Relaxed point defects in KSn2BrI4 (I4/mcm)

Each is one defect in a periodic cell, named by the atoms that it adds and removes. Nearby atoms may have rearranged, and its site needn't be the most stable one. Unless it was free, the lattice is the bulk crystal's, which may come from another functional.

One Sn vacancy (Br8I32K8Sn15), relaxed in r2SCAN:
63
Lattice="-8.6928 -8.6928 0 8.6928 -8.6928 0 0 -17.3856 16.0007" pbc="T T T"
Sn -1.39 -14.429 0
Br -4.33 -12.911 0
Sn -3.034 -10.478 0
Sn 5.406 -10.543 0
Br -8.564 -8.676 0
Br -0.019 -8.557 0
Sn 2.497 -7.633 0
Sn -6.131 -7.38 0
Sn -1.568 -5.915 0
Br -4.211 -4.365 0
Sn 1.467 -2.879 0
I -2.84 -15.879 2.131
I 3.09 -9.95 2.087
I 1.41 -14.443 2.175
I -1.404 -11.629 2.175
I 7.311 -11.554 2.164
I -5.756 -10.103 2.194
I -2.941 -7.287 2.205
I 1.485 -5.728 2.164
K 4.366 -13 3.923
K 0.039 -8.673 3.923
K 0.026 -17.32 3.95
K -4.281 -13.013 3.95
I 1.459 -11.58 5.732
I 1.414 -20.318 5.792
I -2.826 -18.697 5.838
I -5.658 -15.865 5.838
I 3.038 -15.858 5.829
I -1.439 -14.478 5.847
I 7.231 -14.501 5.839
I -2.819 -10.001 5.829
Sn 1.251 -23.444 8
Br -4.28 -21.558 8
Br 4.44 -21.559 8
Sn -1.712 -20.481 8
Sn 2.772 -18.96 8
Sn -5.899 -18.938 8
Br -8.519 -17.319 8
Br 0.174 -17.293 8
Sn 5.666 -16.066 8
Sn -3.004 -16.043 8
Sn 1.272 -14.738 8
Sn -1.699 -11.767 8
I 3.035 -24.558 10.163
I -1.462 -23.194 10.162
I 1.414 -20.318 10.209
I -2.826 -18.697 10.163
I 5.874 -18.694 10.172
I 3.038 -15.858 10.172
I -1.439 -14.478 10.153
I -7.233 -20.273 10.269
K 0.039 -26.059 12.078
K -4.327 -21.693 12.078
K 4.412 -21.706 12.05
K 0.026 -17.32 12.05
I -1.404 -29.015 13.826
I -2.941 -24.673 13.796
I -7.283 -23.136 13.826
I 1.485 -23.114 13.837
I -1.382 -20.247 13.837
I 2.937 -18.795 13.807
I 3.09 -27.335 13.914
I 5.853 -24.572 13.87
